Relaxed structures from a DFT study of PtF6 adsorbed on Si-terminated PtSi(011) (axes b < a < c)

They can include metastable forms and reference structures, such as a clean host or a free molecule. Learned potentials proposed many of the starting structures, and made any amorphous part.

A slab (F6Pt49Si48), relaxed in rev-vdW-DF2 with the first 48 atoms held:
103
Lattice="13.2958 0 0 -5.9615 11.8844 0 0 0 25" pbc="T T F"
Si 6.135 1.099 6
Si 12.101 1.52 6
Si 1.321 4.07 6
Si 7.286 4.491 6
Si -3.494 7.041 6
Si 2.472 7.462 6
Si 4.988 10.012 6
Si -2.342 10.433 6
Pt 3.877 0.831 6.859
Pt 8.06 2.352 6.859
Pt -0.938 3.802 6.859
Pt 3.245 5.323 6.859
Pt 7.544 6.773 6.859
Pt -1.569 8.294 6.859
Pt 2.729 9.744 6.859
Pt 6.912 11.265 6.859
Pt 10.164 0.376 7.21
Pt 1.167 1.826 7.21
Pt 5.35 3.347 7.21
Pt 9.648 4.797 7.21
Pt 0.535 6.318 7.21
Pt 4.834 7.768 7.21
Pt -4.279 9.289 7.21
Pt 0.019 10.739 7.21
Si 7.906 0.108 8.069
Si 10.422 2.658 8.069
Si 3.091 3.079 8.069
Si 5.607 5.629 8.069
Si -1.723 6.051 8.069
Si 0.793 8.601 8.069
Si 6.758 9.022 8.069
Si -4.021 11.572 8.069
Si 4.608 0.151 9.099
Si 7.124 2.701 9.099
Si -0.206 3.122 9.099
Si 2.31 5.672 9.099
Si 8.275 6.093 9.099
Si -2.505 8.643 9.099
Si 3.461 9.065 9.099
Si 5.977 11.615 9.099
Pt 0.567 0.984 9.958
Pt 4.866 2.433 9.958
Pt 9.049 3.955 9.958
Pt 0.051 5.405 9.958
Pt 4.234 6.926 9.958
Pt 8.533 8.376 9.958
Pt -0.58 9.897 9.958
Pt 3.719 11.347 9.958
Pt 1.538 7.893 10.243
Pt 5.81 9.385 10.249
Pt 6.946 0.47 10.277
Pt 11.173 1.965 10.274
Pt 2.137 3.445 10.268
Pt 6.355 4.941 10.268
Pt -2.682 6.413 10.259
Pt -3.272 10.882 10.265
Si 2.837 1.303 11.128
Si 8.933 1.661 11.108
Si -1.969 4.274 11.123
Si 4.123 4.611 11.129
Si 6.514 7.242 11.118
Si -0.703 7.582 11.099
Si 1.729 10.196 11.065
Si 7.793 10.556 11.126
Si -0.439 1.235 12.293
Si 5.527 1.661 12.283
Si 8.048 4.224 12.278
Si 0.708 4.617 12.296
Si 3.222 7.162 12.275
Si 9.182 7.609 12.292
Si -1.627 10.173 12.276
Si 4.422 10.569 12.277
Pt 1.544 2.44 13.048
Pt 5.719 3.966 13.048
Pt 10.027 5.43 13.039
Pt 0.875 6.942 13.03
Pt 5.225 8.375 12.998
Pt 10.512 0.985 13.078
Pt -3.919 9.91 13.069
Pt 0.381 11.34 13.062
Pt 3.578 0.455 13.22
Pt 7.827 1.947 13.201
Pt -1.252 3.395 13.206
Pt 3.01 4.89 13.211
Pt 7.246 6.376 13.209
Pt -1.798 7.868 13.209
Pt 2.429 9.382 13.162
Pt 6.694 10.828 13.215
Si 0.13 9.104 14.024
Si 2.63 11.684 14.031
Si 4.951 6.14 14.149
Si 1.294 0.196 14.18
Si 3.818 2.748 14.175
Si 9.766 3.186 14.166
Si -1.009 5.692 14.155
Si 7.458 8.666 14.186
F 3.078 8.542 15.403
F 0.16 9.251 15.697
F 2.756 11.447 15.689
Pt 2.088 9.625 16.762
F 1.574 8.028 17.645
F 3.736 9.903 17.661
F 1.098 10.734 17.973

A slab (F6Pt49Si48), relaxed in rev-vdW-DF2 with the first 48 atoms held:
103
Lattice="13.2958 0 0 -5.9615 11.8844 0 0 0 25" pbc="T T F"
Si 6.135 1.099 6
Si 12.101 1.52 6
Si 1.321 4.07 6
Si 7.286 4.491 6
Si -3.494 7.041 6
Si 2.472 7.462 6
Si 4.988 10.012 6
Si -2.342 10.433 6
Pt 3.877 0.831 6.859
Pt 8.06 2.352 6.859
Pt -0.938 3.802 6.859
Pt 3.245 5.323 6.859
Pt 7.544 6.773 6.859
Pt -1.569 8.294 6.859
Pt 2.729 9.744 6.859
Pt 6.912 11.265 6.859
Pt 10.164 0.376 7.21
Pt 1.167 1.826 7.21
Pt 5.35 3.347 7.21
Pt 9.648 4.797 7.21
Pt 0.535 6.318 7.21
Pt 4.834 7.768 7.21
Pt -4.279 9.289 7.21
Pt 0.019 10.739 7.21
Si 7.906 0.108 8.069
Si 10.422 2.658 8.069
Si 3.091 3.079 8.069
Si 5.607 5.629 8.069
Si -1.723 6.051 8.069
Si 0.793 8.601 8.069
Si 6.758 9.022 8.069
Si -4.021 11.572 8.069
Si 4.608 0.151 9.099
Si 7.124 2.701 9.099
Si -0.206 3.122 9.099
Si 2.31 5.672 9.099
Si 8.275 6.093 9.099
Si -2.505 8.643 9.099
Si 3.461 9.065 9.099
Si 5.977 11.615 9.099
Pt 0.567 0.984 9.958
Pt 4.866 2.433 9.958
Pt 9.049 3.955 9.958
Pt 0.051 5.405 9.958
Pt 4.234 6.926 9.958
Pt 8.533 8.376 9.958
Pt -0.58 9.897 9.958
Pt 3.719 11.347 9.958
Pt 6.943 0.477 10.248
Pt 11.179 1.964 10.279
Pt 2.139 3.442 10.272
Pt 6.357 4.941 10.269
Pt -2.681 6.41 10.264
Pt 1.546 7.903 10.275
Pt 5.808 9.381 10.264
Pt -3.272 10.88 10.262
Si 2.838 1.298 11.13
Si 8.938 1.659 11.093
Si -1.969 4.273 11.126
Si 4.125 4.61 11.126
Si 6.51 7.242 11.122
Si -0.693 7.574 11.103
Si 1.715 10.211 11.058
Si 7.795 10.553 11.128
Si -0.439 1.228 12.298
Si 5.527 1.647 12.282
Si 8.045 4.217 12.282
Si 0.704 4.617 12.297
Si 3.227 7.153 12.285
Si 9.189 7.601 12.287
Si -1.618 10.153 12.284
Si 4.418 10.547 12.273
Pt 5.715 3.956 13.047
Pt 10.019 5.423 13.043
Pt 0.418 11.312 12.987
Pt 10.514 0.959 13.093
Pt 1.54 2.437 13.058
Pt 0.893 6.918 13.106
Pt 5.204 8.365 13.056
Pt -3.914 9.902 13.067
Pt 3.575 0.441 13.21
Pt 7.835 1.924 13.171
Pt -1.26 3.385 13.206
Pt 3.011 4.882 13.207
Pt 7.235 6.374 13.204
Pt -1.784 7.85 13.201
Pt 2.446 9.349 13.16
Pt 6.694 10.82 13.215
Si 0.169 9.095 14.029
Si 2.638 11.645 14.03
Si 1.294 0.184 14.182
Si 3.827 2.729 14.163
Si 9.756 3.165 14.166
Si -1.016 5.672 14.159
Si 4.959 6.108 14.18
Si 7.471 8.657 14.178
F 5.633 0.5 15.657
F -0.03 9.382 15.672
F 2.599 11.505 15.703
Pt 0.706 11.132 16.792
F 7.271 0.733 17.79
F 1.742 9.867 17.812
F -0.876 10.819 17.771

A slab (F6Pt49Si48), relaxed in rev-vdW-DF2 with the first 48 atoms held:
103
Lattice="13.2958 0 0 -5.9615 11.8844 0 0 0 25" pbc="T T F"
Si 6.135 1.099 6
Si 12.101 1.52 6
Si 1.321 4.07 6
Si 7.286 4.491 6
Si -3.494 7.041 6
Si 2.472 7.462 6
Si 4.988 10.012 6
Si -2.342 10.433 6
Pt 3.877 0.831 6.859
Pt 8.06 2.352 6.859
Pt -0.938 3.802 6.859
Pt 3.245 5.323 6.859
Pt 7.544 6.773 6.859
Pt -1.569 8.294 6.859
Pt 2.729 9.744 6.859
Pt 6.912 11.265 6.859
Pt 10.164 0.376 7.21
Pt 1.167 1.826 7.21
Pt 5.35 3.347 7.21
Pt 9.648 4.797 7.21
Pt 0.535 6.318 7.21
Pt 4.834 7.768 7.21
Pt -4.279 9.289 7.21
Pt 0.019 10.739 7.21
Si 7.906 0.108 8.069
Si 10.422 2.658 8.069
Si 3.091 3.079 8.069
Si 5.607 5.629 8.069
Si -1.723 6.051 8.069
Si 0.793 8.601 8.069
Si 6.758 9.022 8.069
Si -4.021 11.572 8.069
Si 4.608 0.151 9.099
Si 7.124 2.701 9.099
Si -0.206 3.122 9.099
Si 2.31 5.672 9.099
Si 8.275 6.093 9.099
Si -2.505 8.643 9.099
Si 3.461 9.065 9.099
Si 5.977 11.615 9.099
Pt 0.567 0.984 9.958
Pt 4.866 2.433 9.958
Pt 9.049 3.955 9.958
Pt 0.051 5.405 9.958
Pt 4.234 6.926 9.958
Pt 8.533 8.376 9.958
Pt -0.58 9.897 9.958
Pt 3.719 11.347 9.958
Pt -3.26 10.876 10.249
Pt 6.954 0.47 10.269
Pt 11.169 1.969 10.264
Pt 2.131 3.444 10.278
Pt 6.358 4.935 10.264
Pt -2.678 6.41 10.262
Pt 1.544 7.912 10.272
Pt 5.798 9.382 10.275
Si 2.863 1.305 11.094
Si 8.942 1.638 11.122
Si -1.971 4.271 11.128
Si 4.128 4.613 11.125
Si 6.506 7.233 11.104
Si -0.686 7.575 11.129
Si 1.697 10.211 11.125
Si 7.786 10.568 11.059
Si -0.462 1.25 12.273
Si 5.549 1.653 12.282
Si 8.061 4.193 12.287
Si 0.72 4.615 12.298
Si 3.237 7.156 12.296
Si 9.226 7.563 12.284
Si -1.581 10.136 12.282
Si 4.373 10.548 12.285
Pt 5.742 3.959 13.043
Pt -3.948 9.902 12.99
Pt 0.399 11.339 13.046
Pt 10.531 0.974 13.056
Pt 1.531 2.4 13.093
Pt 10.032 5.397 13.067
Pt 0.913 6.926 13.057
Pt 5.21 8.357 13.104
Pt 3.594 0.439 13.173
Pt 7.841 1.897 13.204
Pt -1.238 3.406 13.216
Pt 3.016 4.848 13.206
Pt 7.242 6.382 13.202
Pt -1.783 7.849 13.208
Pt 2.439 9.337 13.207
Pt 6.685 10.835 13.159
Si 1.318 0.152 14.031
Si 7.479 8.685 14.03
Si 3.841 2.712 14.166
Si 9.776 3.131 14.179
Si -0.99 5.697 14.182
Si 4.951 6.091 14.16
Si 0.148 9.1 14.163
Si 2.662 11.627 14.179
F 1.204 0.055 15.705
F 7.816 8.639 15.675
F -2.663 9.718 15.655
Pt -4.243 10.08 16.795
F -3.808 8.526 17.773
F 7.458 10.438 17.816
F -3.183 11.282 17.793

A slab (F6Pt49Si48), relaxed in rev-vdW-DF2 with the first 48 atoms held:
103
Lattice="13.2958 0 0 -5.9615 11.8844 0 0 0 25" pbc="T T F"
Si 6.135 1.099 6
Si 12.101 1.52 6
Si 1.321 4.07 6
Si 7.286 4.491 6
Si -3.494 7.041 6
Si 2.472 7.462 6
Si 4.988 10.012 6
Si -2.342 10.433 6
Pt 3.877 0.831 6.859
Pt 8.06 2.352 6.859
Pt -0.938 3.802 6.859
Pt 3.245 5.323 6.859
Pt 7.544 6.773 6.859
Pt -1.569 8.294 6.859
Pt 2.729 9.744 6.859
Pt 6.912 11.265 6.859
Pt 10.164 0.376 7.21
Pt 1.167 1.826 7.21
Pt 5.35 3.347 7.21
Pt 9.648 4.797 7.21
Pt 0.535 6.318 7.21
Pt 4.834 7.768 7.21
Pt -4.279 9.289 7.21
Pt 0.019 10.739 7.21
Si 7.906 0.108 8.069
Si 10.422 2.658 8.069
Si 3.091 3.079 8.069
Si 5.607 5.629 8.069
Si -1.723 6.051 8.069
Si 0.793 8.601 8.069
Si 6.758 9.022 8.069
Si -4.021 11.572 8.069
Si 4.608 0.151 9.099
Si 7.124 2.701 9.099
Si -0.206 3.122 9.099
Si 2.31 5.672 9.099
Si 8.275 6.093 9.099
Si -2.505 8.643 9.099
Si 3.461 9.065 9.099
Si 5.977 11.615 9.099
Pt 0.567 0.984 9.958
Pt 4.866 2.433 9.958
Pt 9.049 3.955 9.958
Pt 0.051 5.405 9.958
Pt 4.234 6.926 9.958
Pt 8.533 8.376 9.958
Pt -0.58 9.897 9.958
Pt 3.719 11.347 9.958
Pt 11.184 1.957 10.249
Pt 2.15 3.451 10.232
Pt 6.339 4.944 10.221
Pt 5.802 9.367 10.239
Pt 6.941 0.473 10.255
Pt -2.67 6.404 10.265
Pt 1.54 7.905 10.269
Pt -3.279 10.886 10.298
Si 8.944 1.65 11.088
Si -1.954 4.255 11.11
Si 6.512 7.228 11.117
Si -0.695 7.59 11.119
Si 1.713 10.211 11.078
Si 7.756 10.614 11.1
Si 2.846 1.299 11.158
Si 4.117 4.603 11.17
Si -1.604 10.187 12.226
Si 8.115 4.232 12.272
Si 0.723 4.613 12.281
Si 3.167 7.076 12.312
Si 9.223 7.589 12.273
Si 4.325 10.494 12.279
Si 5.472 1.697 12.371
Si -0.38 1.131 12.483
Pt 1.5 2.447 12.878
Pt 5.842 3.995 12.915
Pt 0.434 11.396 12.945
Pt 10.503 0.95 13.012
Pt 0.852 6.888 13.048
Pt 5.129 8.274 13.014
Pt -3.931 9.886 13.03
Pt 10.052 5.436 13.053
Pt 6.563 10.743 13.098
Pt 7.869 1.951 13.183
Pt -1.266 3.371 13.196
Pt 7.292 6.421 13.222
Pt -1.754 7.908 13.22
Pt 2.349 9.313 13.176
Pt 3.565 0.529 13.263
Pt 3.058 4.784 13.301
Si 2.639 11.631 14.028
Si 9.781 3.137 14.144
Si -0.994 5.666 14.096
Si 4.996 5.993 14.055
Si 7.417 8.723 14.055
Si 0.112 9.119 14.333
Si 3.185 2.614 14.641
Pt -1.088 11.034 15.207
Si -3.244 10.266 15.306
F 4.612 2.663 15.424
F 2.817 11.503 15.622
F 2.215 2.492 15.923
F 0.424 8.607 15.852
F -3.287 8.865 16.117
F -4.312 11.164 16.105
